Relaxed structures from a DFT study of Co(CO)2(NO) adsorbed on Si-terminated CoSi2(111) precovered with 16.1 Si per nm²

They can include metastable forms and reference structures, such as a clean host or a free molecule. Learned potentials proposed many of the starting structures, and made any amorphous part.

A slab (C2Co37NO3Si90), relaxed in rev-vdW-DF2 with the first 54 atoms held:
133
Lattice="11.3475 0 0 -5.6737 9.8272 0 0 0 30" pbc="T T F"
Si 0 2.184 6
Si 3.783 2.184 6
Si 7.565 2.184 6
Si -1.891 5.46 6
Si 1.891 5.46 6
Si 5.674 5.46 6
Si -3.782 8.735 6
Si 0 8.735 6
Si 3.783 8.735 6
Co 1.891 1.092 6.772
Co 5.674 1.092 6.772
Co 9.456 1.092 6.772
Co 0 4.368 6.772
Co 3.783 4.368 6.772
Co 7.565 4.368 6.772
Co -1.891 7.643 6.772
Co 1.891 7.643 6.772
Co 5.674 7.643 6.772
Si 0 0 7.544
Si 3.783 0 7.544
Si 7.565 0 7.544
Si -1.891 3.276 7.544
Si 1.891 3.276 7.544
Si 5.674 3.276 7.544
Si -3.783 6.552 7.544
Si 0 6.552 7.544
Si 3.783 6.552 7.544
Si 1.891 1.092 9.088
Si 5.674 1.092 9.088
Si 9.456 1.092 9.088
Si 0 4.368 9.088
Si 3.783 4.368 9.088
Si 7.565 4.368 9.088
Si -1.891 7.643 9.088
Si 1.891 7.643 9.088
Si 5.674 7.643 9.088
Co 0 0 9.861
Co 3.783 0 9.861
Co 7.565 0 9.861
Co -1.891 3.276 9.861
Co 1.891 3.276 9.861
Co 5.674 3.276 9.861
Co -3.783 6.552 9.861
Co 0 6.552 9.861
Co 3.783 6.552 9.861
Si 0 2.184 10.633
Si 3.783 2.184 10.633
Si 7.565 2.184 10.633
Si -1.891 5.46 10.633
Si 1.891 5.46 10.633
Si 5.674 5.46 10.633
Si -3.782 8.735 10.633
Si 0 8.735 10.633
Si 3.783 8.735 10.633
Si -1.869 3.245 12.176
Si 1.903 3.263 12.185
Si 5.692 3.265 12.181
Si -3.772 6.545 12.17
Si 0.027 6.542 12.171
Si 3.793 6.562 12.184
Si -5.666 9.821 12.182
Si -1.877 9.82 12.174
Si 1.924 9.807 12.185
Co 7.585 2.157 12.947
Co -1.867 5.435 12.913
Co 5.676 5.467 12.942
Co 0.027 8.726 12.946
Co 0.014 2.168 12.976
Co 3.796 2.172 12.953
Co 1.907 5.458 12.953
Co -3.787 8.732 12.953
Co 3.807 8.737 13.008
Si -1.882 7.636 13.623
Si 1.905 1.085 13.73
Si 5.684 1.081 13.71
Si 0.022 4.36 13.71
Si 3.79 4.361 13.706
Si 7.567 4.357 13.651
Si 1.911 7.64 13.736
Si 9.47 1.088 13.768
Si 5.681 7.639 13.761
Si 3.784 2.186 15.241
Si 7.557 2.15 15.232
Si -1.876 5.443 15.168
Si 1.919 5.465 15.243
Si 5.637 5.465 15.226
Si 0.037 8.748 15.228
Si -3.812 8.756 15.24
Si 0.034 2.167 15.271
Si 3.813 8.753 15.319
Co -1.895 7.63 15.922
Co 7.548 4.365 15.969
Co 1.912 1.088 16.117
Co 5.679 1.078 16.085
Co 0.016 4.374 16.088
Co 3.779 4.368 16.063
Co 1.908 7.651 16.109
Co 9.468 1.133 16.189
Co 5.697 7.628 16.185
Si -1.904 3.324 16.59
Si -3.757 6.526 16.609
Si -0.012 6.571 16.635
Si 5.652 3.262 16.726
Si -1.876 9.793 16.687
Si 7.574 0.009 16.83
Si 1.908 3.273 16.786
Si 3.785 6.535 16.819
Si 0.015 0.006 16.863
Si -1.908 7.617 18.116
Si 7.49 4.285 18.198
Si 5.72 1.088 18.404
Si 0.056 4.359 18.402
Si 3.777 4.357 18.384
Si 1.982 7.723 18.443
Si 1.911 1.069 18.455
Si 5.688 7.61 18.544
Si 9.452 1.194 18.565
Si 0.031 6.608 19.202
Si -1.819 9.734 19.325
Si 5.668 3.273 19.427
Si -1.954 3.549 19.372
Si 7.631 6.345 19.367
Si 0.005 0.009 19.455
Si 7.58 0.041 19.518
Si 1.923 3.256 19.471
Si 3.778 6.506 19.497
Co -1.807 7.566 20.443
O -2.21 4.491 20.82
N -2.867 5.754 20.832
C -3.016 8.339 21.494
C -0.472 7.524 21.611
O -3.727 8.8 22.27
O 0.328 7.509 22.441

A slab (C2Co37NO3Si90), relaxed in rev-vdW-DF2 with the first 54 atoms held:
133
Lattice="11.3475 0 0 -5.6737 9.8272 0 0 0 30" pbc="T T F"
Si 0 2.184 6
Si 3.783 2.184 6
Si 7.565 2.184 6
Si -1.891 5.46 6
Si 1.891 5.46 6
Si 5.674 5.46 6
Si -3.782 8.735 6
Si 0 8.735 6
Si 3.783 8.735 6
Co 1.891 1.092 6.772
Co 5.674 1.092 6.772
Co 9.456 1.092 6.772
Co 0 4.368 6.772
Co 3.783 4.368 6.772
Co 7.565 4.368 6.772
Co -1.891 7.643 6.772
Co 1.891 7.643 6.772
Co 5.674 7.643 6.772
Si 0 0 7.544
Si 3.783 0 7.544
Si 7.565 0 7.544
Si -1.891 3.276 7.544
Si 1.891 3.276 7.544
Si 5.674 3.276 7.544
Si -3.783 6.552 7.544
Si 0 6.552 7.544
Si 3.783 6.552 7.544
Si 1.891 1.092 9.088
Si 5.674 1.092 9.088
Si 9.456 1.092 9.088
Si 0 4.368 9.088
Si 3.783 4.368 9.088
Si 7.565 4.368 9.088
Si -1.891 7.643 9.088
Si 1.891 7.643 9.088
Si 5.674 7.643 9.088
Co 0 0 9.861
Co 3.783 0 9.861
Co 7.565 0 9.861
Co -1.891 3.276 9.861
Co 1.891 3.276 9.861
Co 5.674 3.276 9.861
Co -3.783 6.552 9.861
Co 0 6.552 9.861
Co 3.783 6.552 9.861
Si 0 2.184 10.633
Si 3.783 2.184 10.633
Si 7.565 2.184 10.633
Si -1.891 5.46 10.633
Si 1.891 5.46 10.633
Si 5.674 5.46 10.633
Si -3.782 8.735 10.633
Si 0 8.735 10.633
Si 3.783 8.735 10.633
Si -1.871 3.256 12.182
Si 1.909 3.255 12.184
Si 5.693 3.255 12.179
Si 0.023 6.546 12.179
Si 3.805 6.542 12.18
Si -3.762 6.55 12.181
Si -5.655 9.797 12.185
Si -1.863 9.807 12.181
Si 1.907 9.808 12.178
Co 0.017 2.144 12.948
Co 5.696 5.447 12.933
Co -1.873 5.459 12.933
Co 1.913 5.453 12.934
Co 3.795 2.165 12.955
Co 7.583 2.167 12.956
Co -3.756 8.732 12.968
Co 0.022 8.713 12.973
Co 3.792 8.718 12.958
Si 1.909 1.083 13.746
Si 5.686 1.08 13.703
Si 9.464 1.073 13.729
Si 0.015 4.348 13.654
Si 3.8 4.36 13.691
Si 7.581 4.361 13.688
Si -1.878 7.636 13.739
Si 1.909 7.628 13.743
Si 5.69 7.637 13.705
Si -0.001 2.132 15.237
Si 3.795 2.186 15.247
Si 7.572 2.179 15.249
Si 1.902 5.448 15.216
Si -1.888 5.457 15.215
Si 5.691 5.462 15.217
Si -3.765 8.741 15.263
Si 0.021 8.725 15.263
Si 3.784 8.722 15.253
Co -0.007 4.307 15.96
Co 3.785 4.378 16.032
Co 7.581 4.382 16.027
Co 5.678 7.644 16.041
Co 1.904 1.096 16.141
Co 5.684 1.082 16.058
Co 9.444 1.064 16.102
Co -1.878 7.628 16.134
Co 1.9 7.597 16.145
Si -0.019 6.478 16.646
Si 3.803 0.007 16.74
Si 1.902 3.309 16.73
Si 5.69 3.298 16.722
Si 9.44 3.261 16.724
Si 3.845 6.536 16.778
Si 7.556 6.547 16.757
Si 1.878 9.812 16.761
Si 5.673 9.821 16.795
Si -0.011 4.372 18.208
Si 3.85 4.465 18.347
Si 7.634 4.464 18.347
Si 5.665 1.166 18.351
Si 9.466 1.214 18.439
Si 2.327 7.713 18.45
Si 5.827 7.738 18.352
Si -2.042 7.832 18.416
Si 1.744 1.388 18.458
Si 0.553 6.456 19.209
Si 3.579 0.237 19.294
Si 5.745 3.37 19.319
Si 7.591 0.051 19.377
Si -1.831 3.422 19.436
Si -0.009 0.094 19.456
Si 1.901 3.585 19.473
Si -3.743 6.619 19.492
Si 4.123 6.591 19.516
N -0.573 7.835 19.528
O -0.522 6.595 20.505
Co -0.174 9.532 20.476
C 5.088 1.056 21.512
C 0.612 8.697 21.842
O 4.797 1.862 22.285
O 1.117 8.206 22.75

A slab (C2Co37NO3Si90), relaxed in rev-vdW-DF2 with the first 54 atoms held:
133
Lattice="11.3475 0 0 -5.6737 9.8272 0 0 0 30" pbc="T T F"
Si 0 2.184 6
Si 3.783 2.184 6
Si 7.565 2.184 6
Si -1.891 5.46 6
Si 1.891 5.46 6
Si 5.674 5.46 6
Si -3.782 8.735 6
Si 0 8.735 6
Si 3.783 8.735 6
Co 1.891 1.092 6.772
Co 5.674 1.092 6.772
Co 9.456 1.092 6.772
Co 0 4.368 6.772
Co 3.783 4.368 6.772
Co 7.565 4.368 6.772
Co -1.891 7.643 6.772
Co 1.891 7.643 6.772
Co 5.674 7.643 6.772
Si 0 0 7.544
Si 3.783 0 7.544
Si 7.565 0 7.544
Si -1.891 3.276 7.544
Si 1.891 3.276 7.544
Si 5.674 3.276 7.544
Si -3.783 6.552 7.544
Si 0 6.552 7.544
Si 3.783 6.552 7.544
Si 1.891 1.092 9.088
Si 5.674 1.092 9.088
Si 9.456 1.092 9.088
Si 0 4.368 9.088
Si 3.783 4.368 9.088
Si 7.565 4.368 9.088
Si -1.891 7.643 9.088
Si 1.891 7.643 9.088
Si 5.674 7.643 9.088
Co 0 0 9.861
Co 3.783 0 9.861
Co 7.565 0 9.861
Co -1.891 3.276 9.861
Co 1.891 3.276 9.861
Co 5.674 3.276 9.861
Co -3.783 6.552 9.861
Co 0 6.552 9.861
Co 3.783 6.552 9.861
Si 0 2.184 10.633
Si 3.783 2.184 10.633
Si 7.565 2.184 10.633
Si -1.891 5.46 10.633
Si 1.891 5.46 10.633
Si 5.674 5.46 10.633
Si -3.782 8.735 10.633
Si 0 8.735 10.633
Si 3.783 8.735 10.633
Si -1.863 3.263 12.178
Si 1.922 3.262 12.181
Si 5.698 3.267 12.184
Si -3.755 6.535 12.184
Si 0.027 6.534 12.181
Si 3.812 6.532 12.184
Si -5.644 9.81 12.184
Si -1.866 9.81 12.179
Si 1.92 9.812 12.183
Co 0.029 2.172 12.939
Co 3.805 2.169 12.949
Co 7.587 2.177 12.944
Co 0.025 8.721 12.945
Co 3.81 8.716 12.946
Co -1.868 5.444 12.951
Co 1.916 5.444 12.951
Co 5.701 5.452 12.966
Co -3.76 8.719 12.95
Si 1.917 1.079 13.709
Si 5.688 1.079 13.702
Si 9.473 1.079 13.688
Si 0.024 4.362 13.71
Si 3.803 4.355 13.714
Si 7.58 4.362 13.724
Si -1.869 7.635 13.705
Si 1.908 7.63 13.709
Si 5.695 7.633 13.732
Si 0.046 2.181 15.215
Si 3.798 2.172 15.248
Si 7.551 2.167 15.229
Si -1.871 5.476 15.239
Si -3.748 8.714 15.242
Si 0.015 8.723 15.245
Si 3.786 8.702 15.235
Si 1.914 5.449 15.251
Si 5.693 5.46 15.27
Co 9.467 1.075 16.031
Co 1.901 1.078 16.072
Co 5.686 1.083 16.05
Co 0.022 4.358 16.079
Co 3.801 4.356 16.054
Co 7.583 4.364 16.099
Co -1.874 7.632 16.06
Co 1.904 7.631 16.059
Co 5.694 7.655 16.109
Si -1.875 3.258 16.521
Si 0.006 0.009 16.629
Si 1.915 3.263 16.791
Si 5.685 3.261 16.787
Si 0.015 6.548 16.786
Si 3.795 6.541 16.792
Si -3.762 6.554 16.809
Si -1.874 9.817 16.781
Si 1.895 9.814 16.765
Si 9.481 1.02 18.329
Si 1.918 1.072 18.394
Si 5.704 1.075 18.369
Si 3.813 4.339 18.377
Si 0.074 4.375 18.407
Si 7.564 4.363 18.444
Si -1.861 7.624 18.381
Si 1.909 7.628 18.384
Si 5.696 7.633 18.446
Si -1.838 3.224 19.205
Si 0.022 0.004 19.437
Si 1.949 3.249 19.432
Si 5.676 3.238 19.442
Si 3.79 6.51 19.404
Si 0.029 6.556 19.443
Si -1.845 9.807 19.401
Si 1.91 9.806 19.412
Si -3.745 6.552 19.45
O -1.694 2.983 21.028
N -1.043 1.989 21.477
Co -0.31 0.538 21.623
C 1.318 0.094 22.2
C 4.509 8.909 22.167
O 3.921 7.999 22.559
O -3.314 9.676 22.625

A slab (C2Co37NO3Si90), relaxed in rev-vdW-DF2 with the first 54 atoms held:
133
Lattice="11.3475 0 0 -5.6737 9.8272 0 0 0 30" pbc="T T F"
Si 0 2.184 6
Si 3.783 2.184 6
Si 7.565 2.184 6
Si -1.891 5.46 6
Si 1.891 5.46 6
Si 5.674 5.46 6
Si -3.782 8.735 6
Si 0 8.735 6
Si 3.783 8.735 6
Co 1.891 1.092 6.772
Co 5.674 1.092 6.772
Co 9.456 1.092 6.772
Co 0 4.368 6.772
Co 3.783 4.368 6.772
Co 7.565 4.368 6.772
Co -1.891 7.643 6.772
Co 1.891 7.643 6.772
Co 5.674 7.643 6.772
Si 0 0 7.544
Si 3.783 0 7.544
Si 7.565 0 7.544
Si -1.891 3.276 7.544
Si 1.891 3.276 7.544
Si 5.674 3.276 7.544
Si -3.783 6.552 7.544
Si 0 6.552 7.544
Si 3.783 6.552 7.544
Si 1.891 1.092 9.088
Si 5.674 1.092 9.088
Si 9.456 1.092 9.088
Si 0 4.368 9.088
Si 3.783 4.368 9.088
Si 7.565 4.368 9.088
Si -1.891 7.643 9.088
Si 1.891 7.643 9.088
Si 5.674 7.643 9.088
Co 0 0 9.861
Co 3.783 0 9.861
Co 7.565 0 9.861
Co -1.891 3.276 9.861
Co 1.891 3.276 9.861
Co 5.674 3.276 9.861
Co -3.783 6.552 9.861
Co 0 6.552 9.861
Co 3.783 6.552 9.861
Si 0 2.184 10.633
Si 3.783 2.184 10.633
Si 7.565 2.184 10.633
Si -1.891 5.46 10.633
Si 1.891 5.46 10.633
Si 5.674 5.46 10.633
Si -3.782 8.735 10.633
Si 0 8.735 10.633
Si 3.783 8.735 10.633
Si -1.861 3.258 12.178
Si 1.912 3.261 12.182
Si 5.693 3.259 12.175
Si -3.757 6.547 12.18
Si 0.041 6.545 12.18
Si 3.792 6.551 12.182
Si -5.649 9.814 12.185
Si -1.869 9.813 12.181
Si 1.92 9.794 12.182
Co 7.589 2.146 12.927
Co -1.848 5.459 12.924
Co 5.676 5.464 12.928
Co 0.017 2.173 12.963
Co 3.802 2.174 12.954
Co 1.912 5.447 12.962
Co -3.762 8.721 12.963
Co 0.02 8.72 12.957
Co 3.811 8.728 12.983
Si 7.58 4.356 13.596
Si 1.908 1.084 13.713
Si 5.685 1.074 13.708
Si 9.477 1.078 13.74
Si 0.026 4.359 13.723
Si 3.791 4.358 13.715
Si -1.87 7.642 13.723
Si 1.91 7.636 13.728
Si 5.688 7.642 13.744
Si 7.57 2.119 15.206
Si 3.783 2.168 15.248
Si -1.837 5.476 15.197
Si 5.642 5.468 15.206
Si 0.037 2.167 15.257
Si 1.908 5.455 15.264
Si 0.012 8.722 15.261
Si 3.812 8.734 15.294
Si -3.765 8.752 15.257
Co 7.567 4.342 15.864
Co 1.905 1.085 16.072
Co 5.682 1.071 16.073
Co 9.476 1.097 16.139
Co 0.012 4.365 16.107
Co 3.792 4.361 16.086
Co -1.881 7.628 16.11
Co 1.904 7.638 16.067
Co 5.707 7.631 16.141
Si 9.439 3.292 16.538
Si 5.687 3.261 16.636
Si 7.582 6.497 16.55
Si 0.023 -0.001 16.826
Si 1.906 3.267 16.801
Si 3.796 6.547 16.816
Si 0.022 6.555 16.823
Si -1.882 9.826 16.799
Si 1.9 9.826 16.812
Si 7.527 4.364 18.07
Si 1.914 1.113 18.397
Si 5.693 1.138 18.408
Si 3.803 4.383 18.418
Si 0.053 4.45 18.446
Si -1.798 7.673 18.447
Si 1.941 7.686 18.388
Si 9.461 1.161 18.506
Si 5.728 7.623 18.505
Si -1.985 3.506 19.257
Si -3.635 6.404 19.288
Si 0.037 0.032 19.447
Si 3.809 0.048 19.448
Si 7.567 0.023 19.44
Si 5.765 3.358 19.366
Si 3.784 6.57 19.44
Si 1.92 3.291 19.451
Si 0.102 6.624 19.492
O 8.774 4.265 20.816
N 7.945 5.476 20.86
Co 6.837 4.059 21.348
C 6.48 2.486 22.071
C 5.537 4.876 22.174
O 6.242 1.474 22.57
O 4.671 5.39 22.734
